Relaxed structures: Pm-3m TbMg(100) on Pnma CsPbBr3(010)

9 cells of TbMg(100) on 2 of CsPbBr3(010), with [001] along [101]; the film is strained by +4.9% and −1.2% in the plane and −1.7% along its normal. The learned potential PET-MAD placed the film on the substrate, for up to three pairs of terminations. DFT then relaxed up to 6 Å on each side of the interface, with the rest of the substrate held and the rest of the film rigid, and the same atoms of each slab alone.

The interface (48 Br, 16 Cs, 36 Mg, 16 Pb and 36 Tb atoms), relaxed in r2SCAN+rVV10:
152
Lattice="7.9385 8.429 0 -7.9385 8.429 0 0 0 50.4" pbc="T T F"
Br 3.622 4.257 6.974
Br -7.605 8.458 6.97
Br 0.334 8.458 6.97
Br 3.622 12.686 6.974
Cs -0.029 3.66 7.257
Cs -3.928 7.874 7.257
Cs 4.011 7.874 7.257
Cs -0.029 12.089 7.257
Br -1.514 5.88 9.579
Br -2.453 10.093 9.576
Br 5.485 10.093 9.576
Br -1.514 14.309 9.579
Pb 3.96 4.213 9.897
Pb -7.927 8.424 9.893
Pb 0.011 8.424 9.893
Pb 3.96 12.642 9.897
Br 1.503 2.573 10.366
Br -5.47 6.785 10.366
Br 2.468 6.785 10.366
Br 1.503 11.002 10.366
Br -3.457 4.184 12.928
Cs 0.179 4.796 12.928
Br -0.513 8.398 12.928
Br 7.426 8.398 12.928
Cs -4.148 9.011 12.928
Cs 3.791 9.011 12.928
Br -3.457 12.613 12.928
Cs 0.179 13.225 12.928
Br 1.507 2.561 15.459
Br -5.476 6.776 15.459
Br 2.463 6.776 15.459
Br 1.507 10.99 15.459
Pb 0 0 15.867
Pb -3.969 4.215 15.867
Pb 3.969 4.215 15.867
Pb 0 8.429 15.867
Br -1.507 5.868 16.276
Br -2.463 10.082 16.276
Br 5.476 10.082 16.276
Br -1.507 14.297 16.276
Cs -0.179 3.633 18.807
Br 3.457 4.245 18.807
Cs -3.791 7.847 18.807
Cs 4.148 7.847 18.807
Br -7.426 8.46 18.807
Br 0.513 8.46 18.807
Cs -0.179 12.062 18.807
Br 3.457 12.674 18.807
Br -1.507 5.868 21.338
Br -2.463 10.082 21.338
Br 5.476 10.082 21.338
Br -1.507 14.297 21.338
Pb 0 0 21.746
Pb -3.969 4.215 21.746
Pb 3.969 4.215 21.746
Pb 0 8.429 21.746
Br 1.507 2.561 22.154
Br -5.476 6.776 22.154
Br 2.463 6.776 22.154
Br 1.507 10.99 22.154
Cs 4.207 8.735 24.457
Cs -4.253 9.245 24.527
Cs 0.561 13.341 24.55
Cs 0.009 4.481 24.649
Br -0.824 7.947 24.618
Br -3.662 4.006 24.683
Br 3.888 4.418 24.672
Br 7.802 8.504 24.794
Br -1.405 11.292 26.629
Br 1.819 9.848 26.929
Pb -0.698 8.572 27.523
Br 5.3 6.093 27.646
Br -2.198 5.323 28.14
Pb 0.017 15.501 28.107
Br 0.245 2.581 28.154
Br -4.648 8.075 28.163
Br -4.189 11.513 28.487
Pb 1.724 6.754 28.937
Br 4.69 9.868 29.087
Pb 1.489 12.809 29.105
Tb -1.48 12.289 29.255
Tb 1.807 9.791 29.794
Tb 4.518 7.076 30.149
Tb 1.711 3.975 30.191
Tb -1.024 6.879 30.231
Tb -3.525 4.222 30.295
Tb -0.625 1.175 30.385
Tb -3.549 9.508 30.4
Tb -5.846 7.064 30.528
Mg -0.794 15.052 31.934
Mg 1.808 6.987 31.999
Mg -0.764 9.838 31.95
Mg -3.396 12.546 32.12
Mg 1.68 12.459 32.108
Mg 4.388 9.765 32.199
Mg -0.867 4.07 32.296
Mg -6.063 9.786 32.337
Mg -3.403 6.853 32.396
Tb 4.49 6.926 33.925
Tb -0.865 1.193 33.983
Tb -3.53 4.056 34.042
Tb 1.859 4.129 34.011
Tb -3.394 9.724 34.028
Tb 1.804 9.689 33.975
Tb -6.153 6.907 34.066
Tb -0.766 6.937 34.054
Tb -0.851 12.489 34.069
Mg -0.826 4.085 35.849
Mg -3.472 6.894 35.849
Mg 1.82 6.894 35.849
Mg -6.118 9.704 35.849
Mg -0.826 9.704 35.849
Mg 4.466 9.704 35.849
Mg -3.472 12.514 35.849
Mg 1.82 12.514 35.849
Mg -0.826 15.323 35.849
Tb -0.826 1.275 37.71
Tb -3.472 4.085 37.71
Tb 1.82 4.085 37.71
Tb -6.118 6.894 37.71
Tb -0.826 6.894 37.71
Tb 4.466 6.894 37.71
Tb -3.472 9.704 37.71
Tb 1.82 9.704 37.71
Tb -0.826 12.514 37.71
Mg -0.825 4.086 39.551
Mg -3.471 6.896 39.551
Mg 1.821 6.896 39.551
Mg -6.117 9.705 39.551
Mg -0.825 9.705 39.551
Mg 4.468 9.705 39.551
Mg -3.471 12.515 39.551
Mg 1.821 12.515 39.551
Mg -0.825 15.325 39.551
Tb -0.826 1.273 41.435
Tb -3.472 4.083 41.435
Tb 1.82 4.083 41.435
Tb -6.118 6.893 41.435
Tb -0.826 6.893 41.435
Tb 4.466 6.893 41.435
Tb -3.472 9.702 41.435
Tb 1.82 9.702 41.435
Tb -0.826 12.512 41.435
Mg -0.824 4.082 43.342
Mg -3.47 6.892 43.342
Mg 1.822 6.892 43.342
Mg -6.117 9.701 43.342
Mg -0.824 9.701 43.342
Mg 4.468 9.701 43.342
Mg -3.47 12.511 43.342
Mg 1.822 12.511 43.342
Mg -0.824 15.32 43.342

The strained slab of Pm-3m TbMg(100) alone (36 Mg and 36 Tb atoms), relaxed in r2SCAN+rVV10:
72
Lattice="7.9385 8.429 0 -7.9385 8.429 0 0 0 26.88" pbc="T T F"
Tb -0.853 1.262 6.991
Tb -3.5 4.072 6.991
Tb 1.793 4.072 6.991
Tb -6.146 6.881 6.991
Tb -0.853 6.881 6.991
Tb 4.439 6.881 6.991
Tb -3.5 9.691 6.991
Tb 1.793 9.691 6.991
Tb -0.853 12.501 6.991
Mg -0.853 4.072 8.771
Mg -3.499 6.881 8.771
Mg 1.793 6.881 8.771
Mg -6.146 9.691 8.771
Mg -0.853 9.691 8.771
Mg 4.439 9.691 8.771
Mg -3.499 12.501 8.771
Mg 1.793 12.501 8.771
Mg -0.853 15.31 8.771
Tb -0.853 1.262 10.596
Tb -3.499 4.071 10.596
Tb 1.793 4.071 10.596
Tb -6.146 6.881 10.596
Tb -0.853 6.881 10.596
Tb 4.439 6.881 10.596
Tb -3.499 9.691 10.596
Tb 1.793 9.691 10.596
Tb -0.853 12.5 10.596
Mg -0.853 4.071 12.458
Mg -3.499 6.88 12.458
Mg 1.793 6.881 12.458
Mg -6.146 9.69 12.458
Mg -0.853 9.69 12.458
Mg 4.439 9.69 12.458
Mg -3.499 12.5 12.458
Mg 1.793 12.5 12.458
Mg -0.853 15.309 12.458
Tb -0.853 1.261 14.32
Tb -3.499 4.071 14.32
Tb 1.793 4.071 14.32
Tb -6.146 6.88 14.32
Tb -0.853 6.88 14.32
Tb 4.439 6.88 14.32
Tb -3.499 9.69 14.32
Tb 1.793 9.69 14.32
Tb -0.853 12.5 14.32
Mg -0.852 4.072 16.16
Mg -3.498 6.882 16.16
Mg 1.794 6.882 16.16
Mg -6.144 9.691 16.16
Mg -0.852 9.691 16.16
Mg 4.44 9.691 16.16
Mg -3.498 12.501 16.16
Mg 1.794 12.501 16.16
Mg -0.852 15.311 16.16
Tb -0.853 1.259 18.045
Tb -3.5 4.069 18.045
Tb 1.793 4.069 18.045
Tb -6.146 6.879 18.045
Tb -0.853 6.879 18.045
Tb 4.439 6.879 18.045
Tb -3.5 9.688 18.045
Tb 1.793 9.688 18.045
Tb -0.853 12.498 18.045
Mg -0.851 4.068 19.952
Mg -3.498 6.878 19.952
Mg 1.795 6.878 19.952
Mg -6.144 9.687 19.952
Mg -0.851 9.687 19.952
Mg 4.441 9.687 19.952
Mg -3.498 12.497 19.952
Mg 1.795 12.497 19.952
Mg -0.851 15.307 19.952

The interface (48 Br, 16 Cs, 36 Mg, 16 Pb and 36 Tb atoms), relaxed in r2SCAN+rVV10:
152
Lattice="7.9385 8.429 0 -7.9385 8.429 0 0 0 50.4" pbc="T T F"
Br 1.505 2.503 6.818
Br -5.462 6.724 6.819
Br 2.477 6.724 6.819
Br 1.505 10.932 6.818
Pb 0.044 8.354 7.041
Pb -4.011 12.571 7.041
Pb 3.928 12.571 7.041
Pb 0.044 16.783 7.041
Br -1.63 5.936 7.606
Br -2.333 10.151 7.6
Br 5.606 10.151 7.6
Br -1.63 14.365 7.606
Cs -0.17 3.653 9.917
Br 3.457 4.221 9.871
Cs -3.786 7.87 9.916
Cs 4.153 7.87 9.916
Br -7.423 8.433 9.867
Br 0.515 8.433 9.867
Cs -0.171 12.082 9.917
Br 3.457 12.65 9.871
Br -1.507 5.868 12.463
Br -2.463 10.082 12.463
Br 5.476 10.082 12.463
Br -1.507 14.297 12.463
Pb 0 0 12.872
Pb -3.969 4.215 12.872
Pb 3.969 4.215 12.872
Pb 0 8.429 12.872
Br 1.507 2.561 13.28
Br -5.476 6.776 13.28
Br 2.463 6.776 13.28
Br 1.507 10.99 13.28
Br -3.457 4.184 15.811
Cs 0.179 4.796 15.811
Br -0.513 8.398 15.811
Br 7.426 8.398 15.811
Cs -4.148 9.011 15.811
Cs 3.791 9.011 15.811
Br -3.457 12.613 15.811
Cs 0.179 13.225 15.811
Br 1.507 2.561 18.342
Br -5.476 6.776 18.342
Br 2.463 6.776 18.342
Br 1.507 10.99 18.342
Pb 0 0 18.75
Pb -3.969 4.215 18.75
Pb 3.969 4.215 18.75
Pb 0 8.429 18.75
Br -1.507 5.868 19.158
Br -2.463 10.082 19.158
Br 5.476 10.082 19.158
Br -1.507 14.297 19.158
Cs -0.179 3.633 21.689
Br 3.457 4.245 21.689
Cs -3.791 7.847 21.689
Cs 4.148 7.847 21.689
Br -7.426 8.46 21.689
Br 0.513 8.46 21.689
Cs -0.179 12.062 21.689
Br 3.457 12.674 21.689
Br -1.778 6.026 24.102
Br 5.692 10.206 24.128
Br -1.764 14.422 24.104
Br -2.235 10.255 24.195
Pb -0.025 8.35 24.618
Pb -0.031 16.756 24.602
Pb -3.992 12.584 24.67
Pb 3.977 12.552 24.695
Br -5.809 6.374 24.848
Br 2.211 6.501 24.838
Br 1.724 2.234 24.88
Br 1.746 10.661 24.891
Cs -3.947 8.538 26.839
Cs -0.096 4.49 26.857
Cs 4.048 8.664 26.93
Cs -0.212 12.785 26.897
Br 7.449 7.924 28.011
Br 4.37 5.18 28.07
Br -3.47 5.086 28.228
Br -0.552 8.022 28.198
Tb 0.515 0.831 30.406
Tb 3.34 3.811 30.413
Tb 5.902 6.528 30.446
Tb -2.239 3.761 30.591
Tb -4.665 6.371 30.615
Tb 0.571 6.71 30.612
Tb -1.854 9.322 30.586
Tb 3.175 9.428 30.885
Tb 0.676 12.083 30.884
Mg 0.606 3.721 32.175
Mg -4.697 9.353 32.18
Mg -2.045 6.542 32.427
Mg 3.268 6.499 32.358
Mg 5.939 9.326 32.36
Mg -2.087 12.174 32.366
Mg 0.583 15.008 32.36
Mg 0.57 9.315 32.599
Mg 3.275 12.194 32.599
Tb 0.644 0.96 34.154
Tb -1.965 3.705 34.205
Tb 3.202 3.689 34.155
Tb 0.621 6.469 34.213
Tb 5.893 6.537 34.178
Tb -4.711 6.607 34.215
Tb -2.127 9.37 34.206
Tb 3.287 9.32 34.257
Tb 0.562 12.186 34.259
Mg 0.601 3.728 36.053
Mg -2.046 6.538 36.053
Mg 3.247 6.538 36.053
Mg -4.692 9.348 36.053
Mg 0.601 9.348 36.053
Mg 5.893 9.348 36.053
Mg -2.046 12.157 36.053
Mg 3.247 12.157 36.053
Mg 0.601 14.967 36.053
Tb 0.601 0.919 37.914
Tb -2.046 3.728 37.914
Tb 3.247 3.728 37.914
Tb -4.692 6.538 37.914
Tb 0.601 6.538 37.914
Tb 5.893 6.538 37.914
Tb -2.046 9.348 37.914
Tb 3.247 9.348 37.914
Tb 0.601 12.157 37.914
Mg 0.602 3.729 39.755
Mg -2.044 6.539 39.755
Mg 3.248 6.539 39.755
Mg -4.691 9.349 39.755
Mg 0.602 9.349 39.755
Mg 5.894 9.349 39.755
Mg -2.044 12.159 39.755
Mg 3.248 12.159 39.755
Mg 0.602 14.968 39.755
Tb 0.601 0.917 41.639
Tb -2.046 3.727 41.639
Tb 3.247 3.727 41.639
Tb -4.692 6.536 41.639
Tb 0.6 6.536 41.639
Tb 5.893 6.536 41.639
Tb -2.046 9.346 41.639
Tb 3.247 9.346 41.639
Tb 0.601 12.156 41.639
Mg 0.603 3.726 43.546
Mg -2.044 6.535 43.546
Mg 3.249 6.535 43.546
Mg -4.69 9.345 43.546
Mg 0.603 9.345 43.546
Mg 5.895 9.345 43.546
Mg -2.044 12.155 43.546
Mg 3.249 12.155 43.546
Mg 0.603 14.964 43.546
